Relaxed structures from a DFT study of acac adsorbed on Co/Si-terminated CoSi(100)

They can include metastable forms and reference structures, such as a clean host or a free molecule. Learned potentials proposed many of the starting structures, and made any amorphous part.

A slab (C5Co48H7O2Si48), relaxed in rev-vdW-DF2 with the first 48 atoms held:
110
Lattice="12.4992 0 0 -3.1248 9.3744 0 0 0 25" pbc="T T F"
Co 0 2.219 6
Co 6.25 2.219 6
Co 3.125 5.344 6
Co 9.374 5.344 6
Co 0 8.469 6
Co 6.25 8.469 6
Si 0.983 0 6.055
Si 7.232 0 6.055
Si 4.107 3.125 6.055
Si 10.357 3.125 6.055
Si 0.983 6.25 6.055
Si 7.232 6.25 6.055
Si 4.687 0.58 6.874
Si 10.937 0.58 6.874
Co 2.468 1.562 6.929
Co 8.718 1.562 6.929
Si 1.562 3.704 6.874
Si 7.812 3.704 6.874
Co -0.657 4.687 6.929
Co 5.593 4.687 6.929
Si -1.562 6.829 6.874
Si 4.687 6.829 6.874
Co 2.468 7.812 6.929
Co 8.718 7.812 6.929
Co 4.687 2.468 8.21
Co 10.937 2.468 8.21
Co 1.562 5.593 8.21
Co 7.812 5.593 8.21
Co -1.562 8.718 8.21
Co 4.687 8.718 8.21
Si 0.58 1.562 8.264
Si 6.829 1.562 8.264
Si 3.704 4.687 8.264
Si 9.954 4.687 8.264
Si 0.58 7.812 8.264
Si 6.829 7.812 8.264
Co 5.344 0 9.139
Co 11.594 0 9.139
Si 3.125 0.983 9.084
Si 9.374 0.983 9.084
Co 2.219 3.125 9.139
Co 8.469 3.125 9.139
Si 0 4.107 9.084
Si 6.25 4.107 9.084
Co -0.906 6.25 9.139
Co 5.344 6.25 9.139
Si 3.125 7.232 9.084
Si 9.374 7.232 9.084
Co 0.014 2.219 10.422
Co 6.27 2.236 10.427
Co 3.135 5.348 10.425
Co 9.388 5.339 10.422
Co 0.007 8.465 10.425
Co 6.264 8.462 10.416
Si 4.115 3.137 10.493
Si 10.361 3.121 10.494
Si 7.228 6.239 10.508
Si 0.982 6.252 10.495
Si -2.144 9.371 10.497
Si 4.105 9.37 10.483
Si 4.688 0.583 11.287
Si 10.949 0.558 11.297
Co 2.474 1.545 11.303
Co 8.738 1.519 11.3
Si 1.566 3.702 11.302
Si 7.838 3.688 11.299
Co -0.637 4.662 11.312
Si -1.56 6.819 11.306
Si 4.696 6.817 11.314
Co 2.47 7.794 11.313
Co 8.73 7.772 11.313
Co 5.616 4.675 11.387
Co 4.745 2.496 12.583
Co 11 2.475 12.604
Co 1.611 5.635 12.62
Co 7.856 5.572 12.626
Co -1.522 8.737 12.617
Co 4.707 8.715 12.577
Si 3.721 4.695 12.781
Si 9.994 4.669 12.848
Si 0.603 7.801 12.842
Si 0.619 1.542 12.87
Si 6.865 1.558 12.852
Si 6.842 7.756 12.86
Si 9.478 0.895 13.435
Si 3.22 0.968 13.443
Co 8.531 3.036 13.37
Co 2.221 3.087 13.407
Co -0.911 6.198 13.413
Co 8.46 9.305 13.396
Co 2.198 9.355 13.366
Si 0.106 4.076 13.468
Co 5.284 6.193 13.52
Si 9.459 7.181 13.472
Si 6.435 4.002 13.611
Si 3.174 7.218 13.566
O 5.936 4.065 15.25
C 4.937 5.053 15.243
H 3.356 3.566 15.325
O 3.211 7.456 15.369
C 5.36 6.401 15.604
C 4.452 7.452 15.845
H 7.978 0.153 15.905
C 3.671 4.49 15.855
H 2.838 5.199 15.882
H 6.376 6.524 15.988
C 4.833 8.669 16.605
H 3.925 4.181 16.884
H 5.809 8.574 17.093
H 4.054 8.897 17.349

A slab (C5Co48H7O2Si48), relaxed in rev-vdW-DF2 with the first 48 atoms held:
110
Lattice="12.4992 0 0 -3.1248 9.3744 0 0 0 25" pbc="T T F"
Co 0 2.219 6
Co 6.25 2.219 6
Co 3.125 5.344 6
Co 9.374 5.344 6
Co 0 8.469 6
Co 6.25 8.469 6
Si 0.983 0 6.055
Si 7.232 0 6.055
Si 4.107 3.125 6.055
Si 10.357 3.125 6.055
Si 0.983 6.25 6.055
Si 7.232 6.25 6.055
Si 4.687 0.58 6.874
Si 10.937 0.58 6.874
Co 2.468 1.562 6.929
Co 8.718 1.562 6.929
Si 1.562 3.704 6.874
Si 7.812 3.704 6.874
Co -0.657 4.687 6.929
Co 5.593 4.687 6.929
Si -1.562 6.829 6.874
Si 4.687 6.829 6.874
Co 2.468 7.812 6.929
Co 8.718 7.812 6.929
Co 4.687 2.468 8.21
Co 10.937 2.468 8.21
Co 1.562 5.593 8.21
Co 7.812 5.593 8.21
Co -1.562 8.718 8.21
Co 4.687 8.718 8.21
Si 0.58 1.562 8.264
Si 6.829 1.562 8.264
Si 3.704 4.687 8.264
Si 9.954 4.687 8.264
Si 0.58 7.812 8.264
Si 6.829 7.812 8.264
Co 5.344 0 9.139
Co 11.594 0 9.139
Si 3.125 0.983 9.084
Si 9.374 0.983 9.084
Co 2.219 3.125 9.139
Co 8.469 3.125 9.139
Si 0 4.107 9.084
Si 6.25 4.107 9.084
Co -0.906 6.25 9.139
Co 5.344 6.25 9.139
Si 3.125 7.232 9.084
Si 9.374 7.232 9.084
Co 0.016 2.223 10.43
Co 6.262 2.217 10.423
Co 3.142 5.338 10.419
Co 9.39 5.354 10.417
Co 0.009 8.461 10.425
Co 6.262 8.47 10.428
Si 7.232 0.001 10.498
Si 4.11 3.12 10.495
Si 10.363 3.13 10.494
Si 0.98 6.244 10.492
Si 7.234 6.259 10.493
Si -2.144 9.36 10.495
Si 4.699 0.561 11.297
Si 10.94 0.589 11.294
Co 2.487 1.516 11.309
Co 8.732 1.549 11.306
Si 1.577 3.681 11.3
Si 7.813 3.703 11.297
Co -0.64 4.667 11.328
Co 5.611 4.662 11.308
Si -1.549 6.804 11.346
Si 4.694 6.821 11.301
Co 2.479 7.778 11.304
Co 8.726 7.796 11.324
Co 4.749 2.473 12.607
Co 11.003 2.518 12.62
Co 1.599 5.574 12.592
Co 7.874 5.631 12.594
Co -1.544 8.707 12.613
Co 4.732 8.739 12.614
Si 0.617 1.56 12.849
Si 3.739 4.67 12.845
Si 9.985 4.696 12.784
Si 6.87 1.542 12.873
Si 0.587 7.756 12.853
Si 6.862 7.807 12.86
Co 11.567 0.006 13.384
Si 3.228 0.892 13.45
Co 2.279 3.037 13.373
Co 8.464 3.096 13.404
Co 5.341 6.2 13.404
Co 2.209 9.303 13.394
Si 9.464 0.977 13.453
Si 6.357 4.086 13.46
Co -0.874 6.092 13.526
Si 3.21 7.179 13.452
Si 0.148 4.004 13.608
Si 9.425 7.267 13.608
C 10.485 5.835 15.267
O 9.513 6.857 15.27
O 0.353 4.067 15.416
H 8.976 4.278 15.364
C -0.659 6.245 15.607
H 10.598 3.746 15.934
C 9.9 4.587 15.893
C 0.375 5.321 15.859
H 2.479 5.568 15.992
H -0.516 7.267 15.966
C 1.589 5.685 16.636
H 9.591 4.861 16.918
H 1.547 6.709 17.027
H 1.711 4.972 17.468

A slab (C5Co48H7O2Si48), relaxed in rev-vdW-DF2 with the first 48 atoms held:
110
Lattice="12.4992 0 0 -3.1248 9.3744 0 0 0 25" pbc="T T F"
Co 0 2.219 6
Co 6.25 2.219 6
Co 3.125 5.344 6
Co 9.374 5.344 6
Co 0 8.469 6
Co 6.25 8.469 6
Si 0.983 0 6.055
Si 7.232 0 6.055
Si 4.107 3.125 6.055
Si 10.357 3.125 6.055
Si 0.983 6.25 6.055
Si 7.232 6.25 6.055
Si 4.687 0.58 6.874
Si 10.937 0.58 6.874
Co 2.468 1.562 6.929
Co 8.718 1.562 6.929
Si 1.562 3.704 6.874
Si 7.812 3.704 6.874
Co -0.657 4.687 6.929
Co 5.593 4.687 6.929
Si -1.562 6.829 6.874
Si 4.687 6.829 6.874
Co 2.468 7.812 6.929
Co 8.718 7.812 6.929
Co 4.687 2.468 8.21
Co 10.937 2.468 8.21
Co 1.562 5.593 8.21
Co 7.812 5.593 8.21
Co -1.562 8.718 8.21
Co 4.687 8.718 8.21
Si 0.58 1.562 8.264
Si 6.829 1.562 8.264
Si 3.704 4.687 8.264
Si 9.954 4.687 8.264
Si 0.58 7.812 8.264
Si 6.829 7.812 8.264
Co 5.344 0 9.139
Co 11.594 0 9.139
Si 3.125 0.983 9.084
Si 9.374 0.983 9.084
Co 2.219 3.125 9.139
Co 8.469 3.125 9.139
Si 0 4.107 9.084
Si 6.25 4.107 9.084
Co -0.906 6.25 9.139
Co 5.344 6.25 9.139
Si 3.125 7.232 9.084
Si 9.374 7.232 9.084
Co 0.018 2.217 10.428
Co 6.242 2.216 10.437
Co 3.132 5.336 10.414
Co 9.379 5.339 10.419
Co 0.019 8.492 10.43
Co 6.267 8.465 10.425
Si 0.984 0.013 10.492
Si 7.236 -0.001 10.487
Si 4.101 3.098 10.544
Si 10.361 3.121 10.49
Si 7.223 6.239 10.503
Si 0.981 6.258 10.465
Si 4.71 0.586 11.313
Si 10.953 0.571 11.299
Co 8.741 1.532 11.295
Si 1.569 3.701 11.305
Si 7.827 3.689 11.288
Co -0.649 4.666 11.3
Si -1.563 6.81 11.294
Si 4.702 6.831 11.282
Co 2.486 7.788 11.286
Co 8.723 7.781 11.308
Co 2.492 1.545 11.396
Co 5.609 4.618 11.388
Co 11.002 2.498 12.61
Co 7.847 5.594 12.618
Co 1.576 5.653 12.57
Co -1.538 8.701 12.574
Co 4.752 8.77 12.604
Si 3.675 4.729 12.718
Si 0.619 1.576 12.848
Si 6.87 1.557 12.821
Co 4.692 2.421 12.825
Si 9.984 4.678 12.844
Si 0.605 7.791 12.832
Si 6.869 7.795 12.875
Co 5.308 6.239 13.347
Co 8.505 3.061 13.373
Co -0.92 6.197 13.414
Si 3.228 7.195 13.432
Co 2.254 9.285 13.383
Co 8.48 9.333 13.393
Si 3.2 0.755 13.534
Si 9.492 0.944 13.454
Co 2.221 3.144 13.495
Si 0.104 4.101 13.454
Si 9.451 7.184 13.461
Si 6.415 4.049 13.557
C 4.772 2.87 14.954
O 5.596 4.04 15.059
O 2.726 0.872 15.172
C 3.356 3.196 15.269
C 2.355 2.203 15.396
H 6.513 1.769 15.619
H 5.012 0.779 15.652
H 3.186 4.175 15.73
C 5.432 1.787 15.813
H 0.313 1.785 15.968
C 1.195 2.327 16.342
H 0.928 3.38 16.508
H 5.282 2.039 16.88
H 1.478 1.877 17.309

A slab (C5Co48H7O2Si48), relaxed in rev-vdW-DF2 with the first 48 atoms held:
110
Lattice="12.4992 0 0 -3.1248 9.3744 0 0 0 25" pbc="T T F"
Co 0 2.219 6
Co 6.25 2.219 6
Co 3.125 5.344 6
Co 9.374 5.344 6
Co 0 8.469 6
Co 6.25 8.469 6
Si 0.983 0 6.055
Si 7.232 0 6.055
Si 4.107 3.125 6.055
Si 10.357 3.125 6.055
Si 0.983 6.25 6.055
Si 7.232 6.25 6.055
Si 4.687 0.58 6.874
Si 10.937 0.58 6.874
Co 2.468 1.562 6.929
Co 8.718 1.562 6.929
Si 1.562 3.704 6.874
Si 7.812 3.704 6.874
Co -0.657 4.687 6.929
Co 5.593 4.687 6.929
Si -1.562 6.829 6.874
Si 4.687 6.829 6.874
Co 2.468 7.812 6.929
Co 8.718 7.812 6.929
Co 4.687 2.468 8.21
Co 10.937 2.468 8.21
Co 1.562 5.593 8.21
Co 7.812 5.593 8.21
Co -1.562 8.718 8.21
Co 4.687 8.718 8.21
Si 0.58 1.562 8.264
Si 6.829 1.562 8.264
Si 3.704 4.687 8.264
Si 9.954 4.687 8.264
Si 0.58 7.812 8.264
Si 6.829 7.812 8.264
Co 5.344 0 9.139
Co 11.594 0 9.139
Si 3.125 0.983 9.084
Si 9.374 0.983 9.084
Co 2.219 3.125 9.139
Co 8.469 3.125 9.139
Si 0 4.107 9.084
Si 6.25 4.107 9.084
Co -0.906 6.25 9.139
Co 5.344 6.25 9.139
Si 3.125 7.232 9.084
Si 9.374 7.232 9.084
Co 0.018 2.216 10.427
Co 6.237 2.212 10.435
Co 3.133 5.346 10.43
Co 9.38 5.338 10.417
Co 0.022 8.483 10.42
Co 6.265 8.461 10.422
Si 0.984 0.004 10.482
Si 4.101 3.106 10.531
Si 10.363 3.123 10.485
Si 7.224 6.234 10.506
Si 0.985 6.268 10.489
Si 4.108 9.372 10.481
Si 4.698 0.587 11.346
Si 10.956 0.56 11.298
Co 2.485 1.543 11.333
Co 8.751 1.523 11.286
Si 1.561 3.708 11.301
Si 7.822 3.688 11.284
Co -0.646 4.665 11.298
Si -1.557 6.808 11.288
Si 4.693 6.821 11.296
Co 2.474 7.831 11.338
Co 8.729 7.775 11.307
Co 5.613 4.62 11.369
Co 11 2.486 12.597
Co 1.596 5.649 12.605
Co 7.855 5.582 12.625
Co -1.536 8.706 12.569
Co 4.75 8.75 12.591
Si 6.882 1.544 12.766
Si 0.602 1.553 12.847
Co 4.68 2.43 12.798
Si 3.702 4.715 12.765
Si 0.626 7.814 12.849
Si 9.998 4.675 12.867
Si 6.871 7.781 12.855
Co 8.525 3.042 13.343
Si 9.489 0.926 13.448
Co 2.186 3.107 13.397
Co -0.905 6.209 13.397
Co 5.324 6.22 13.361
Co 8.475 9.31 13.402
Si 3.045 0.855 13.52
Si 0.091 4.098 13.454
Si 3.226 7.233 13.489
Si 9.463 7.169 13.457
Co 2.251 9.336 13.545
Si 6.417 4.042 13.568
C 4.899 2.627 14.911
O 5.957 3.568 15.136
O 3.079 0.506 15.199
C 5.346 1.236 15.262
H 2.675 2.847 15.291
C 4.421 0.184 15.441
H 3.728 4.279 15.641
H 6.342 1.16 15.712
C 3.68 3.184 15.661
H 0.954 7.531 16.091
C 1.465 8.443 16.431
H 2.527 8.22 16.603
H 3.688 2.85 16.715
H 1.005 8.747 17.388
